Relaxed surfaces of La2SnO5 (Pnma)

Miller indices refer to the conventional cell with roughly a = 11.2 Å, b = 4.0 Å, c = 11.6 Å. A slab's termination, or an adsorbate's site, needn't be the most stable one. Unless it was free, the lattice is the bulk crystal's, which may come from another functional.

A (101) slab (16 La, 40 O and 8 Sn atoms), relaxed in r2SCAN with the first 40 atoms held:
64
Lattice="3.9728 0 0 0 16.2569 0 0 0 34.3343" pbc="T T F"
O 0.993 5.092 12.239
O 2.98 13.321 12.345
La 2.98 10.843 12.571
O 2.98 8.367 12.809
O 0.993 0.194 13.408
La 0.993 13.975 13.646
O 0.993 11.498 13.872
O 2.98 3.47 13.978
O 0.993 7.274 14.292
La 2.98 1.087 14.531
La 0.993 4.734 14.701
Sn 2.98 7.733 14.715
O 2.98 14.891 14.958
O 2.98 5.996 15.686
O 2.98 9.441 15.661
O 0.993 1.574 15.937
La 0.993 10.819 16.222
O 0.993 13.431 16.161
Sn 2.98 13.83 16.642
O 0.993 4.365 17.161
O 2.98 11.892 17.174
Sn 0.993 2.427 17.693
La 2.98 5.438 18.112
O 2.98 2.825 18.173
O 2.98 14.682 18.397
O 0.993 10.261 18.649
O 0.993 6.816 18.674
O 0.993 1.366 19.376
Sn 0.993 8.524 19.619
La 2.98 11.523 19.633
La 0.993 15.17 19.803
O 2.98 8.983 20.042
O 0.993 12.787 20.356
O 2.98 4.759 20.462
La 2.98 2.282 20.688
O 2.98 16.063 20.926
O 0.993 7.889 21.525
La 0.993 5.413 21.763
O 0.993 2.936 21.989
O 2.98 11.165 22.095
O 0.993 12.508 9.28
O 0.993 8.533 9.458
Sn 0.993 10.488 9.668
O 2.98 10.988 10.023
La 2.98 13.62 10.038
O 0.993 15.211 10.516
O 0.993 2.568 10.746
Sn 0.993 0.697 11.445
La 2.98 3.654 11.609
La 0.993 7.657 11.643
O 0.993 10.013 11.639
O 2.98 1.143 11.888
O 0.993 15.114 22.446
O 2.98 6.244 22.696
La 2.98 8.6 22.692
La 0.993 12.603 22.725
Sn 2.98 15.56 22.89
O 2.98 13.689 23.589
O 2.98 1.046 23.818
La 0.993 2.637 24.296
O 0.993 5.269 24.311
Sn 2.98 5.769 24.666
O 2.98 7.724 24.876
O 2.98 3.749 25.055
